Relaxed surfaces of MoN2Be (P63mc)

Miller indices refer to the conventional cell with roughly a = 2.9 Å, c = 9.7 Å. A slab's termination, or an adsorbate's site, needn't be the most stable one. Unless it was free, the lattice is the bulk crystal's, which may come from another functional.

A (0001) slab (8 Be, 8 Mo and 16 N atoms), relaxed in r2SCAN+rVV10 with the first 20 atoms held:
32
Lattice="2.8374 0 0 0 4.9145 0 0 0 34.6515" pbc="T T F"
N 1.419 0.819 11.534
N 0 3.276 11.534
Be 0 1.638 12.308
Be 1.419 4.095 12.308
N 0 1.638 13.923
N 1.419 4.095 13.923
Mo 0 0 15.158
Mo 1.419 2.457 15.158
N 0 1.638 16.552
N 1.419 4.095 16.552
Be 1.419 0.819 17.326
Be 0 3.276 17.326
N 1.419 0.819 18.941
N 0 3.276 18.941
Mo 0 0 20.176
Mo 1.419 2.457 20.176
N 1.419 0.819 21.57
N 0 3.276 21.57
Be 0 1.638 22.344
Be 1.419 4.095 22.344
Be 1.419 2.374 8.003
N 1.419 0.904 8.815
N 0 3.179 8.756
Mo 0 0.016 10.031
Mo 1.419 2.446 10.189
N 0 1.603 23.928
N 1.419 4.136 23.975
Mo 1.419 2.442 25.096
Mo 0 0.034 25.236
N 0 1.709 26.4
N 1.419 3.993 26.568
Be 0 3.217 27.018

A (0001) slab (4 Be, 4 Mo and 8 N atoms), relaxed in r2SCAN+rVV10 with the first 8 atoms held:
16
Lattice="2.8374 0 0 -1.4187 2.4573 0 0 0 33.0365" pbc="T T F"
N 1.419 0.819 12.308
Mo 0 0 13.543
N 1.419 0.819 14.937
Be 0 1.638 15.711
N 0 1.638 17.326
Mo 0 0 18.561
N 0 1.638 19.955
Be 1.419 0.819 20.729
N 0 1.638 7.352
Mo 0 0 8.475
N 0 1.638 9.919
Be 1.419 0.819 10.681
N 1.419 0.819 22.353
Mo 0 0 23.599
N 1.419 0.819 25.27
Be 0 1.638 25.599
